Relaxed structures from a DFT study of an O vacancy near the interface of amorphous SiO2 on amorphous InGaZnO4 (model 2)

They can include metastable forms and reference structures, such as a clean host or a free molecule. Learned potentials proposed many of the starting structures, and made any amorphous part.

A periodic cell (Ga40In40O299Si70Zn40, charge +2), relaxed in HSE06:
489
Lattice="11 11 0 -11 11 0 0 0 26.7144" pbc="T T T"
In -2.683 5.632 0.044
O -6.272 14.13 0.012
O 1.245 17.94 0.041
In 0.094 20.288 0.003
In 0.001 8.983 0.066
O 3.61 9.041 0.116
O 6.913 12.319 0.083
O -7.571 9.062 0.171
Zn -2.074 12.024 0.212
O -4.096 12.35 0.222
Zn 8.963 12.023 0.254
O -3.805 3.828 0.526
Zn -0.385 14.304 0.493
Zn -0.377 3.454 0.649
O -3.793 14.856 0.612
O -4.261 6.843 0.744
O 6.711 6.826 0.695
Zn 5.689 11.036 0.688
O 6.697 9.412 0.845
O -4.172 9.406 0.951
O 9.566 10.288 1.033
O -1.238 10.504 1.006
Ga 2.517 10.524 1.091
Zn -5.121 11.053 1.126
Zn 2.722 7.564 1.216
Ga -8.494 10.533 1.196
Zn 2.727 18.601 1.322
O -1.193 7.805 1.352
Zn 0.244 16.994 1.54
Zn 2.308 13.598 1.63
O -1.585 2.292 1.72
O 4.015 6.244 1.701
O -1.597 13.357 1.708
O 4.017 17.269 1.748
Zn 2.232 2.583 1.781
O 1.483 9.161 1.795
O 4.193 11.043 1.773
O 0.851 15.07 1.85
O -1.689 16.88 1.808
O 1.307 20.149 1.769
O -6.826 10.997 1.875
O -1.967 5.274 2.045
O 0.878 4.059 2.05
O 1.602 11.885 2.093
O -9.46 11.841 2.185
Zn -0.223 6.459 2.285
In -2.446 9.193 2.287
In 8.112 9.538 2.443
Zn -0.47 11.745 2.426
Zn -0.487 0.834 2.58
In -3.11 3.417 2.607
In -5.2 6.676 2.607
In 5.779 6.673 2.566
In -3.119 14.377 2.692
O 1.554 6.826 2.911
O 1.461 17.77 2.889
O -7.554 14.339 2.997
O 3.365 14.37 2.972
In 2.924 5.295 3.235
In 2.962 16.343 3.328
O 7.507 7.749 3.374
Ga 4.582 10.294 3.448
O -4.449 13.007 3.417
O -3.469 7.638 3.474
O -2.103 10.818 3.539
O 6.557 13.096 3.454
O -4.07 16.165 3.547
Ga 1.66 8.582 3.623
Ga -6.505 10.221 3.565
O 8.91 11.029 3.569
Ga -2.256 17.155 3.622
O -4.228 5.092 3.66
O -7.611 8.758 3.679
O 3.57 8.78 3.699
O -4.686 10.195 3.736
O 6.404 10.262 3.734
Ga 1.458 19.502 3.672
Ga -2.459 5.956 3.804
In 0.216 14.646 3.804
In 0.126 3.705 3.948
Zn -6.253 13.394 4.035
Zn 4.732 13.465 3.976
Zn 1.917 11.821 4.206
O 0.169 12.673 4.179
O -1.726 15.192 4.188
O 0.168 1.716 4.317
Zn -9.124 11.828 4.346
O -1.855 4.044 4.387
O 4.534 6.304 4.391
O -0.843 6.621 4.37
O 4.498 17.357 4.439
O -7.181 11.625 4.546
O 3.871 11.649 4.47
Ga -3.685 11.652 4.463
O 0.934 10.027 4.573
Ga 7.288 11.806 4.565
O -0.982 17.975 4.599
O 0.839 21.006 4.615
O 1.614 4.718 5.11
Zn -4.102 8.696 5.116
Zn -0.927 11.13 5.126
O 1.591 15.686 5.057
Zn 6.926 8.666 5.189
Zn 10.03 11.108 5.232
Ga -5.164 16.182 5.264
Ga 5.764 16.188 5.344
Ga 3.757 7.766 5.442
Ga -7.326 7.779 5.464
O 1.816 7.816 5.511
O -6.386 14.725 5.55
O 4.535 14.747 5.517
O 1.756 18.79 5.53
O -2.366 12.422 5.586
O 8.622 12.402 5.742
O -5.996 9.065 5.896
O 5.066 9.065 5.947
In 0.263 6.399 6.143
O -4.359 6.774 6.148
O 6.655 6.762 6.123
O -2.683 9.614 6.088
O 8.36 9.623 6.083
Ga 2.836 3.693 6.161
O -4.804 11.973 6.235
Ga 2.778 14.66 6.152
In 0.192 17.423 6.178
O 6.169 12.002 6.256
O 2.392 12.841 6.263
O -8.611 12.889 6.305
In -1.92 14.295 6.339
O -3.887 15.245 6.322
In -1.968 3.309 6.446
O -3.964 4.264 6.431
Ga 1.11 9.521 6.431
In 4.284 11.131 6.516
Ga 1.088 20.53 6.479
In -6.68 11.109 6.559
O 0.037 0.043 6.937
O 0.015 11.019 6.869
O 3.958 6.743 7.013
O 3.927 17.752 7.031
O -1.457 5.364 7.086
O -1.441 16.29 7.092
O 2.706 9.916 7.247
Ga -3.262 5.848 7.339
O -8.288 9.887 7.255
Zn -3.095 11.447 7.29
Zn -4.786 13.739 7.252
Zn 6.189 13.731 7.327
O -0.07 14.065 7.317
Ga -3.233 16.82 7.292
Ga 0.907 1.571 7.421
O -0.107 3.095 7.404
O -0.122 8.366 7.407
Zn 7.878 11.45 7.378
Ga 0.912 12.522 7.389
Zn -5.468 7.791 7.475
Zn 5.556 7.764 7.505
O -0.116 19.388 7.474
Ga -1.946 8.88 7.573
Ga -1.945 19.877 7.585
O 2.858 4.191 7.909
O 2.827 15.171 7.895
O -2.908 13.327 8.093
O 1.06 6.136 8.169
O 8.046 13.334 8.177
O 1.04 17.125 8.181
O -2.781 7.444 8.35
O -2.754 18.405 8.305
Ga 2.973 6.033 8.371
Ga 2.947 17.014 8.375
O -6.594 11.648 8.601
O 4.42 11.656 8.585
Zn -0.034 15.522 8.633
Zn -0.012 4.559 8.688
O 8.369 10.141 8.792
O -2.612 10.166 8.767
Zn -7.658 13.565 8.884
Zn 3.327 13.563 8.892
O -5.572 8.808 9.02
O 5.43 8.786 9.046
O -5.571 14.099 8.972
O 5.394 14.112 9.026
O -3.817 16.287 9.02
O -3.819 5.305 9.07
O -9.336 12.513 9.093
O 1.652 12.501 9.069
Ga 0.653 7.861 9.223
In -7.464 9.734 9.189
In 3.551 9.741 9.166
Ga 0.642 18.861 9.259
O 2.564 7.775 9.525
O 2.547 18.773 9.551
O 4.198 5.826 9.794
Ga -2.298 6.222 9.829
Ga -2.394 13.722 9.799
O 4.162 16.808 9.806
Ga -2.307 17.21 9.807
Ga -2.397 2.732 9.864
Ga -5.343 15.684 9.897
Ga 5.647 15.704 9.925
O 0.497 9.611 10.021
Zn -1.182 10.6 10.042
Zn 9.795 10.593 10.074
O -1.031 12.537 10.147
O -1.513 15.413 10.117
O 0.474 20.606 10.073
O -1.042 1.532 10.18
O -1.514 4.424 10.152
O -0.686 7.116 10.22
O -0.704 18.111 10.237
In -3.98 8.988 10.292
In 6.983 8.973 10.358
In -5.695 12.39 10.4
In 5.273 12.387 10.424
Ga 0.687 2.006 10.54
Ga 0.694 13.006 10.531
O -7.255 13.701 10.844
O 1.043 3.818 10.864
O 3.687 13.66 10.862
O 1.038 14.813 10.871
O 3.465 10.583 11.048
Ga 3.703 7.094 11.145
O -7.541 10.581 11.065
O -3.64 13.17 11.082
O 7.347 13.175 11.126
O -3.142 7.168 11.18
O -3.148 18.144 11.172
Ga 3.676 18.089 11.157
O -4.914 10.666 11.273
O 6.068 10.677 11.3
O 8.677 9.749 11.545
O -2.295 9.759 11.516
Ga 2.739 3.914 11.683
In 1.553 10.121 11.735
Ga 2.728 14.915 11.695
O -5.05 15.773 11.718
O 5.927 15.782 11.745
In -9.451 10.122 11.766
Zn -0.424 4.682 11.938
O -5.721 7.892 11.863
O 5.299 7.904 11.874
Zn -0.429 15.685 11.92
O 0.917 1.117 12.115
O 0.914 12.111 12.106
O 3.011 5.682 12.24
In -1.364 7.973 12.253
O 2.695 8.267 12.261
O 2.992 16.681 12.254
In -1.369 18.962 12.256
O 2.684 19.267 12.288
In -3.402 11.408 12.446
In 7.577 11.412 12.48
Zn -4.079 14.406 12.665
Zn 6.908 14.419 12.692
O -0.236 6.336 12.82
In -4.331 6.45 12.775
In -6.634 9.653 12.751
In 4.361 9.665 12.758
O -0.241 17.326 12.829
In -4.323 17.429 12.78
Zn 1.454 7.058 13.172
Zn 1.437 18.066 13.206
O 0.3 9.074 13.28
O 0.291 20.063 13.314
O 2.589 3.43 13.448
O -4.817 12.847 13.477
O 6.174 12.86 13.503
O 2.59 14.432 13.462
O -0.668 3.462 13.61
O -2.928 4.738 13.567
O -0.671 14.464 13.612
O -2.931 15.732 13.56
O -2.852 7.593 13.828
O -8.577 10.487 13.805
O 2.438 10.477 13.787
O -2.854 18.581 13.838
In 0.946 2.116 13.901
O -2.045 11.681 13.856
O 8.947 11.656 13.88
In 0.943 13.12 13.895
O -5.409 10.489 14.148
O 5.599 10.497 14.156
In 3.455 5.086 14.279
In 3.456 16.094 14.287
O -5.732 6.232 14.411
O 5.265 6.225 14.411
Si 1.129 9.857 14.472
Si 1.123 20.857 14.498
Si -1.831 4.083 14.59
Si -1.834 15.085 14.591
Si -5.39 11.994 14.741
Si 5.603 11.998 14.759
O -10.851 11.062 15.011
O 0.16 11.069 14.981
O 2.161 6.511 15.062
Si -1.478 10.96 15.146
O 2.17 17.519 15.09
Si 9.512 10.941 15.174
O -6.837 12.543 15.23
O 4.148 12.533 15.228
O -2.68 2.992 15.436
Si -2.835 8.095 15.365
O 8.999 9.438 15.384
O -2.005 9.463 15.351
O -2.692 14.005 15.443
Si -2.849 19.08 15.377
O -6.969 8.241 15.63
O 4.013 8.235 15.622
O 1.643 2.451 15.737
Si -5.702 7.237 15.716
Si 5.285 7.237 15.713
O 1.425 8.914 15.74
O 1.636 13.451 15.739
O -1.14 4.99 15.762
O -4.399 8.146 15.808
O 6.582 8.153 15.799
O -1.145 15.991 15.767
O 1.439 19.921 15.767
Si 2.506 7.766 16.046
O -4.4 12.123 16.027
O 6.586 12.14 16.049
Si -7.834 13.405 16.141
Si 3.16 13.406 16.139
Si 2.526 18.778 16.066
O 3.865 3.982 16.16
O 3.867 14.98 16.161
O -2.148 7.2 16.498
O 9.164 11.742 16.521
O -1.815 11.76 16.497
Si -3.019 12.826 16.49
Si 7.979 12.831 16.498
O -2.205 18.167 16.521
O -5.912 6.212 16.951
O 5.072 6.218 16.953
Si -1.602 5.812 17.082
Si -1.606 16.797 17.098
Si 4.656 4.735 17.422
Si 4.653 15.736 17.425
O 2.518 7.486 17.619
O 2.558 18.519 17.642
O -7.828 12.938 17.673
O 3.183 12.929 17.668
O -5.059 14.893 17.807
O 5.922 14.882 17.839
O -2.756 5.042 17.909
O -3.052 13.369 18.007
O 7.964 13.4 18.005
O -2.713 16.002 17.965
O -0.447 6.157 18.158
O -0.437 17.177 18.151
O -10.236 11.76 18.427
O 0.772 11.751 18.414
Si -3.603 3.813 18.506
Si -3.607 14.784 18.515
O 3.667 4.791 18.669
O 3.652 15.824 18.66
Si 2.043 12.737 18.785
Si -8.966 12.751 18.795
Si 2.571 7.882 19.185
Si 2.587 18.907 19.209
O 1.402 3.154 19.281
O -1.109 9.749 19.252
O 1.425 14.152 19.259
O -1.103 20.747 19.279
O 2.976 9.42 19.432
O -7.998 9.439 19.482
Si -0.126 11.025 19.564
Si 10.875 11.03 19.58
Si -0.151 6.521 19.712
Si -0.128 17.527 19.706
O 1.139 7.481 19.789
O 1.141 18.512 19.784
O 3.663 7.019 19.986
O 2.917 12.041 19.962
O -8.086 12.064 19.972
O 3.654 18.029 20.025
O -3.647 3.845 20.113
O -3.705 14.788 20.121
Si 3.79 5.43 20.158
Si 3.804 16.44 20.156
O -1.071 12.107 20.336
O -1.073 1.099 20.369
O -1.308 7.408 20.434
O 0.098 5.115 20.498
Si -8.422 10.595 20.54
Si 2.573 10.566 20.51
O 0.142 16.12 20.483
O -1.286 18.395 20.454
Si -1.704 8.97 20.588
O 0.976 10.497 20.643
Si 1.275 14.969 20.642
Si -1.675 19.956 20.616
Si 1.244 3.98 20.661
O -10.019 10.507 20.655
O -5.781 16.195 20.799
O 5.258 16.233 20.751
O -3.296 9.03 20.949
O 2.625 4.746 21.029
O 7.738 9.004 20.998
O 2.661 15.72 21.032
Si -4.523 15.4 21.373
Si 6.496 15.424 21.354
O 0.983 2.878 21.818
O -1.181 9.96 21.821
Si 9.417 11.548 21.81
Si -1.611 11.566 21.77
O 0.991 13.854 21.779
O 9.849 9.94 21.857
O 3.245 10.408 21.943
O -3.23 11.512 21.887
O -7.786 10.482 21.993
O 7.802 11.484 21.956
O -3.632 5.432 22.229
Si -3.746 9.983 22.211
O 5.875 14.217 22.228
O -3.612 16.455 22.162
O -5.335 9.842 22.332
Si 7.292 9.953 22.261
O -5.086 14.229 22.331
O 5.706 9.814 22.356
O -0.971 12.5 22.918
O -0.94 1.475 22.959
Si -6.581 10.572 23.035
Si 4.435 10.559 22.992
Si 0.458 13.224 23.149
Si 0.463 2.247 23.193
O 4.883 12.063 23.347
O -1.377 4.951 23.425
O -2.185 7.362 23.373
O -6.101 12.058 23.436
O -1.388 15.914 23.386
O -2.134 18.33 23.404
Si -2.739 5.84 23.503
Si -2.738 16.82 23.455
Si 5.306 13.59 23.575
O -3.143 9.698 23.699
Si -5.674 13.587 23.668
O 7.893 9.652 23.76
O -9.61 12.205 24.049
O 1.373 12.158 23.979
O 3.942 14.311 24.146
O -7.034 14.314 24.23
O 0.477 14.423 24.227
O 0.444 3.424 24.288
O 0.941 5.952 24.315
Si -2.133 8.626 24.38
O -7.114 9.848 24.373
O 3.934 9.881 24.361
O 0.907 16.961 24.356
Si -2.091 19.578 24.418
Si -0.232 4.855 24.529
Si -0.24 15.823 24.484
O 6.44 13.777 24.729
O 3.228 7.32 24.787
O -4.546 13.758 24.836
O -3.523 16.567 24.815
O -3.483 5.589 24.885
O -0.702 9.124 24.86
O 3.12 18.334 24.931
O -0.635 20.07 24.863
Si 4.042 8.613 25.34
Si 2.073 6.352 25.395
O 5.631 8.244 25.385
Si -7.039 8.641 25.423
Si 2.029 17.276 25.471
O -5.474 8.276 25.554
Si 1.182 12.18 25.597
Si 1.192 1.303 25.663
Si 3.461 3.506 25.747
Si 3.447 14.434 25.67
O -2.86 8.148 25.779
O 2.789 4.955 25.931
O 2.77 15.879 25.925
O -2.755 19.096 25.864
O -0.824 15.82 26.023
O -0.799 4.865 26.068
O -0.265 12.687 26.118
O -0.261 1.727 26.227
O 1.55 10.744 26.223
O 2.33 13.31 26.2
O 2.331 2.388 26.286
O -9.449 10.842 26.29
Si 6.334 13.802 26.344
Si -4.682 13.807 26.449
Si 6.754 8.165 26.51
O 1.341 7.138 26.597
Si -4.25 8.2 26.572
O 4.721 14.051 26.637
In -2.744 16.575 26.679

A periodic cell (Ga40In40O299Si70Zn40), relaxed in HSE06:
489
Lattice="11 11 0 -11 11 0 0 0 26.7144" pbc="T T T"
In -2.649 5.678 0.029
In -2.71 16.614 0.013
O -7.453 9.082 0.115
In 0.038 9.061 0.096
O -4.002 12.378 0.149
O 3.589 9.074 0.163
Zn 9.029 12.11 0.205
Zn -1.935 12.172 0.225
O 6.969 12.387 0.158
O -3.752 3.884 0.513
O -3.764 14.86 0.544
Zn -0.295 3.517 0.611
Zn -0.238 14.562 0.631
O -4.288 6.844 0.726
O 6.735 6.866 0.738
O -4.143 9.418 0.92
O 9.877 10.512 0.904
O 7.01 9.443 0.982
O -1.213 10.577 1.008
Zn -5.048 11.091 1.018
Ga 2.602 10.544 1.122
Ga -8.381 10.581 1.115
Zn 6.009 11.062 1.105
Zn 2.706 7.591 1.248
Zn 2.66 18.604 1.227
O -1.181 7.879 1.362
O -1.498 2.375 1.714
Zn 2.329 2.623 1.739
O 3.987 6.264 1.722
O 3.939 17.293 1.707
O 1.499 9.197 1.814
O -6.718 11.034 1.827
O 4.285 11.029 1.831
O -1.473 13.455 1.761
Zn 2.414 13.566 1.765
O 1.501 20.231 1.771
O 0.965 4.098 2.032
O -1.945 5.331 2.038
O 1.058 15.051 2.03
O -1.921 16.502 2.023
O -9.331 11.889 2.136
O 1.685 11.866 2.176
Zn -0.266 6.529 2.335
In 8.823 9.104 2.299
In -2.456 9.234 2.288
Zn -0.403 0.773 2.41
Zn -0.4 11.773 2.431
Zn -0.501 18 2.445
In -3.089 3.425 2.57
In -5.278 6.639 2.585
In 5.74 6.668 2.607
In -3.109 14.416 2.616
O 1.512 6.854 2.944
O 1.398 17.891 2.897
O -7.494 14.368 2.998
O 3.573 14.406 2.979
In 2.87 5.295 3.228
In 2.782 16.295 3.162
O -3.531 7.635 3.44
O -4.403 12.993 3.38
O 6.609 13.019 3.353
O 7.397 7.596 3.523
Ga -6.436 10.264 3.511
Ga 4.552 10.289 3.524
O -2.073 10.829 3.543
O 8.966 10.85 3.462
O -4.247 5.071 3.633
Ga 1.639 8.612 3.642
O -4.264 16.028 3.624
Ga 1.629 19.618 3.626
O -7.48 8.769 3.711
Ga -2.51 5.983 3.785
O 3.533 8.777 3.751
O -4.639 10.187 3.774
O 6.345 10.224 3.804
In 0.073 14.664 3.794
Ga -2.54 16.983 3.819
In 0.094 3.656 3.855
Zn -6.194 13.413 4.026
Zn 4.822 13.421 4.042
O 0.169 1.672 4.204
O 0.15 12.682 4.205
Ga 7.407 11.663 4.347
Zn -9.077 11.859 4.283
Zn 1.911 11.86 4.3
O -1.858 15.078 4.347
O -1.857 4.049 4.356
O 4.432 6.268 4.446
O -0.921 6.68 4.394
Ga -3.643 11.658 4.441
O 4.426 17.273 4.405
O -7.136 11.635 4.522
O 3.857 11.656 4.54
O -0.99 17.726 4.491
O 0.918 10.034 4.618
O 0.931 21.04 4.604
O 1.549 4.679 5.095
Zn -4.118 8.67 5.114
Zn 6.873 8.7 5.112
Zn -0.902 11.141 5.133
Zn 10.092 11.13 5.115
O 1.536 15.682 5.067
Ga -5.265 16.145 5.331
Ga 5.722 16.159 5.318
Ga -7.298 7.72 5.449
Ga 3.708 7.733 5.476
O 1.772 7.806 5.547
O 1.775 18.803 5.533
O 8.605 12.342 5.615
O -2.379 12.358 5.646
O -6.434 14.663 5.605
O 4.563 14.677 5.612
O -5.989 9.02 5.956
O 5.026 9.022 5.992
Ga 2.771 3.65 6.146
In 0.239 6.376 6.113
O -4.38 6.734 6.131
O -2.712 9.572 6.11
O 8.306 9.581 6.093
Ga 2.76 14.658 6.129
In 0.239 17.368 6.128
O 6.603 6.703 6.169
O -4.829 11.962 6.255
O 6.147 11.997 6.297
O -8.667 12.846 6.264
O 2.313 12.858 6.261
In -2.01 3.245 6.374
O -3.96 4.238 6.396
In -1.985 14.255 6.388
O -3.944 15.214 6.396
Ga 1.089 9.511 6.467
In -6.685 11.068 6.534
In 4.322 11.069 6.547
Ga 1.091 20.508 6.457
O -0.01 11.003 6.914
O 10.993 11.002 6.896
O 3.936 17.703 7.035
O -1.464 5.323 7.072
O 3.92 6.718 7.059
O -1.463 16.308 7.108
Ga -3.276 5.801 7.314
O -8.313 9.905 7.272
O 2.687 9.906 7.278
Zn -3.137 11.395 7.292
Zn 7.828 11.39 7.262
Zn -4.843 13.695 7.277
Zn 6.138 13.716 7.281
Ga -3.274 16.79 7.328
Ga 0.871 1.521 7.398
O -0.154 3.037 7.355
O -0.14 8.351 7.444
Ga 0.873 12.522 7.413
O -0.153 14.035 7.394
O -0.133 19.352 7.442
Zn 5.54 7.741 7.513
Zn -5.465 7.755 7.49
Ga -1.963 8.845 7.58
Ga -1.96 19.845 7.566
O 2.799 4.141 7.903
O 2.798 15.142 7.892
O -2.958 13.279 8.138
O 8.047 13.289 8.12
O 1.028 6.113 8.173
O 1.037 17.113 8.173
O -2.796 7.397 8.336
O -2.79 18.402 8.338
Ga 2.931 5.974 8.383
Ga 2.943 16.973 8.369
Zn -0.103 4.545 8.58
O -6.603 11.632 8.599
O 4.382 11.627 8.619
Zn -0.088 15.545 8.615
O -2.636 10.122 8.791
O 8.36 10.126 8.775
Zn -7.687 13.529 8.883
Zn 3.313 13.534 8.883
O -5.606 14.085 9.006
O 5.391 14.085 9.019
O -3.837 5.271 9.06
O 5.406 8.748 9.072
O -5.59 8.76 9.051
O -9.376 12.491 9.077
O 1.63 12.487 9.089
O -3.837 16.272 9.071
Ga 0.63 7.833 9.232
In -7.47 9.715 9.178
In 3.53 9.709 9.186
Ga 0.635 18.835 9.226
O 2.543 18.752 9.548
O 2.535 7.749 9.562
Ga -2.41 2.709 9.801
O 4.136 5.767 9.826
Ga -2.324 6.201 9.818
Ga -2.409 13.706 9.817
O 4.144 16.773 9.815
Ga -2.32 17.203 9.821
Ga -5.371 15.669 9.921
Ga 5.633 15.671 9.921
Zn -1.192 10.584 10.039
Zn 9.813 10.586 10.014
O 0.479 20.587 10.039
O -1.524 4.404 10.12
O 0.474 9.584 10.053
O -1.531 15.402 10.14
O -1.058 1.52 10.183
O -0.714 7.098 10.235
O -1.057 12.518 10.197
O -0.704 18.094 10.234
In -3.986 8.984 10.294
In 7.03 8.994 10.282
In -5.717 12.37 10.402
In 5.271 12.364 10.413
Ga 0.672 1.998 10.537
Ga 0.674 12.997 10.545
O 1.034 3.787 10.917
O -7.303 13.647 10.856
O 3.689 13.647 10.862
O 1.03 14.793 10.91
O -7.548 10.561 11.06
O 3.459 10.555 11.072
O -3.657 13.164 11.106
O 7.348 13.172 11.097
Ga 3.661 18.078 11.144
Ga 3.659 7.075 11.155
O -3.162 7.153 11.175
O -3.158 18.16 11.175
O -4.926 10.655 11.288
O 6.087 10.654 11.291
O -2.308 9.749 11.531
O 8.709 9.754 11.52
Ga 2.735 3.893 11.696
In -9.463 10.103 11.743
Ga 2.73 14.898 11.696
O -5.082 15.761 11.746
O 5.916 15.764 11.747
In 1.542 10.105 11.752
Zn -0.436 4.681 11.912
O -5.744 7.872 11.883
O 5.25 7.862 11.899
Zn -0.442 15.675 11.924
O 0.904 1.093 12.11
O 0.908 12.097 12.12
In -1.377 7.96 12.246
In -1.374 18.959 12.244
O 2.973 5.666 12.261
O 2.662 8.253 12.292
O 2.978 16.671 12.256
O 2.664 19.253 12.279
In -3.403 11.407 12.443
In 7.622 11.419 12.422
Zn -4.088 14.402 12.679
Zn 6.91 14.4 12.676
O -0.263 6.319 12.834
In -4.344 6.437 12.769
In -6.645 9.643 12.75
In 4.361 9.636 12.76
O -0.261 17.317 12.836
In -4.342 17.436 12.766
Zn 1.425 7.041 13.192
Zn 1.43 18.039 13.181
O 0.275 9.063 13.306
O 0.277 20.062 13.297
O 2.617 3.404 13.468
O -4.819 12.839 13.494
O 6.189 12.829 13.484
O 2.612 14.414 13.469
O -0.671 3.456 13.616
O -2.936 4.725 13.567
O -0.662 14.448 13.626
O -2.924 15.722 13.562
O -2.869 7.585 13.831
O -8.579 10.47 13.797
O 2.417 10.478 13.805
O -2.864 18.58 13.83
In 0.947 2.113 13.886
O -2.069 11.653 13.881
O 8.943 11.679 13.87
In 0.96 13.107 13.901
O -5.427 10.48 14.161
O 5.563 10.474 14.177
In 3.457 5.083 14.279
In 3.458 16.088 14.28
O -5.733 6.223 14.421
O 5.274 6.204 14.423
Si 1.114 9.848 14.487
Si 1.114 20.847 14.48
Si -1.832 4.082 14.591
Si -1.829 15.075 14.592
Si -5.398 11.984 14.75
Si 5.609 11.982 14.747
O -10.853 11.056 14.997
O 0.146 11.056 15.01
O 2.16 6.498 15.084
O 2.156 17.502 15.078
Si -1.491 10.94 15.168
Si 9.51 10.952 15.155
O -6.846 12.533 15.235
O 4.169 12.553 15.233
Si -2.857 8.084 15.368
O -2.003 9.437 15.384
O 8.976 9.457 15.359
O -2.688 13.993 15.444
Si -2.844 19.084 15.364
O -2.684 3.006 15.457
O -6.992 8.234 15.617
O 4.022 8.221 15.617
O 1.63 2.44 15.734
Si -5.716 7.243 15.713
Si 5.292 7.221 15.716
O 1.648 13.444 15.747
O -1.136 4.996 15.76
O 6.594 8.131 15.816
O -4.423 8.167 15.799
O 1.428 8.904 15.753
O -1.141 15.984 15.77
O 1.416 19.906 15.751
O -4.413 12.124 16.042
O 6.597 12.123 16.036
Si 2.505 18.764 16.047
Si 2.515 7.762 16.05
Si -7.846 13.401 16.134
Si 3.174 13.413 16.144
O 3.856 3.978 16.164
O 3.868 14.994 16.171
O -2.216 7.165 16.509
O -1.834 11.742 16.517
O 9.176 11.75 16.509
Si -3.026 12.823 16.494
Si 7.979 12.824 16.497
O -2.152 18.193 16.5
O -5.915 6.231 16.96
O 5.08 6.208 16.961
Si -1.599 5.806 17.086
Si -1.606 16.807 17.087
Si 4.645 4.728 17.426
Si 4.667 15.747 17.427
O 2.548 7.505 17.627
O 2.536 18.496 17.623
O -7.835 12.934 17.667
O 3.201 12.947 17.677
O -5.082 14.874 17.829
O 5.953 14.902 17.808
O -2.76 16.033 17.911
O -2.698 5.002 17.953
O -3.046 13.389 18.005
O 7.948 13.37 18.015
O -0.436 6.205 18.138
O -0.459 17.157 18.174
O 0.751 0.775 18.43
O 0.791 11.785 18.428
Si -3.594 3.793 18.516
Si -3.61 14.804 18.503
O 3.652 4.812 18.667
O 3.692 15.818 18.683
Si -8.973 12.759 18.79
Si 2.067 12.762 18.803
Si 2.591 7.909 19.189
Si 2.579 18.908 19.184
O 1.415 3.177 19.26
O -1.093 9.786 19.266
O 1.455 14.176 19.284
O -1.118 20.765 19.288
O -8.012 9.447 19.426
O 3.009 9.443 19.442
Si 10.869 11.041 19.588
Si -0.103 11.056 19.579
Si -0.134 6.555 19.697
Si -0.134 17.533 19.722
O 1.15 7.521 19.779
O 1.139 18.516 19.773
O 3.668 7.037 19.998
O -8.094 12.068 19.965
O 2.943 12.059 19.975
O 3.66 18.049 20
O -3.676 3.822 20.119
O -3.66 14.842 20.108
Si 3.802 5.448 20.155
Si 3.83 16.465 20.168
O -1.06 1.118 20.384
O -1.288 7.437 20.43
O -1.032 12.138 20.367
O 0.123 5.145 20.468
Si -8.421 10.588 20.51
Si 2.599 10.584 20.526
O 0.156 16.135 20.505
O -1.284 18.416 20.462
Si 1.259 3.999 20.643
Si -1.672 9 20.606
O -10.015 10.497 20.641
O 1.002 10.508 20.641
Si -1.679 19.978 20.635
Si 1.299 14.992 20.672
O -5.752 16.228 20.759
O 5.283 16.283 20.774
O 2.643 4.755 21.027
O 7.737 9.036 21.017
O -3.259 9.066 20.971
O 2.683 15.755 21.046
Si -4.497 15.439 21.356
Si 6.512 15.447 21.372
O 0.981 2.888 21.78
O -1.138 9.982 21.841
Si -1.557 11.593 21.808
Si 9.433 11.575 21.832
O 1.031 13.874 21.805
O 9.86 9.966 21.864
O -7.758 10.439 21.945
O -3.175 11.543 21.924
O 3.245 10.42 21.967
O 7.819 11.515 21.975
O -3.563 5.45 22.197
Si -3.702 10.017 22.238
O -3.611 16.477 22.184
O -5.293 9.892 22.313
Si 7.295 9.988 22.285
O -5.081 14.247 22.267
O 5.884 14.271 22.274
O 5.707 9.877 22.366
O -0.92 1.516 22.967
Si -6.562 10.603 22.991
Si 4.432 10.602 23.022
O -0.912 12.519 22.954
Si 0.489 2.291 23.183
Si 0.504 13.274 23.199
O -6.139 12.114 23.344
O 4.839 12.124 23.338
O -1.294 5.029 23.389
O -2.162 7.405 23.363
O -1.376 15.952 23.398
O -2.154 18.359 23.394
Si -2.684 5.869 23.482
Si -2.735 16.843 23.484
Si -5.668 13.621 23.609
Si 5.302 13.633 23.615
O -3.117 9.721 23.73
O 7.889 9.673 23.773
O -9.567 12.253 24.014
O 1.421 12.235 24.052
O 0.513 3.501 24.236
O -7 14.384 24.184
O 3.969 14.394 24.191
O 0.502 14.496 24.237
O 1.03 6.017 24.297
O -7.055 9.906 24.346
O 0.933 17.021 24.284
Si -2.101 8.643 24.404
O 3.951 9.914 24.388
Si -2.073 19.604 24.418
Si -0.157 4.93 24.505
Si -0.218 15.897 24.496
O 3.341 7.356 24.842
O -4.522 13.75 24.758
O 6.451 13.754 24.759
O -3.505 16.576 24.846
O 3.232 18.37 24.788
O -0.625 20.128 24.802
O -3.427 5.58 24.853
O -0.676 9.151 24.883
Si 2.145 6.407 25.404
Si -6.96 8.665 25.36
Si 4.103 8.683 25.409
Si 2.061 17.41 25.375
O -5.388 8.307 25.469
O 5.702 8.415 25.525
Si 1.255 1.333 25.637
Si 3.51 3.547 25.712
Si 1.246 12.3 25.679
Si 3.478 14.561 25.72
O -2.814 8.111 25.792
O 2.84 4.992 25.927
O 2.765 16.003 25.91
O -2.703 19.086 25.865
O -0.743 4.936 26.036
O -0.792 15.917 26.03
O -0.175 1.838 26.179
O 2.402 2.421 26.244
O -9.364 10.873 26.232
O -0.172 12.863 26.211
O 1.586 10.847 26.288
O 2.402 13.409 26.26
Si -4.628 13.818 26.374
Si 6.358 13.838 26.377
O 1.374 7.184 26.584
Si -4.228 8.201 26.558
Si 6.858 8.246 26.616
O 1.302 18.235 26.55
O -6.216 14.139 26.667
O 4.771 14.196 26.668
In 0.215 20.201 26.651
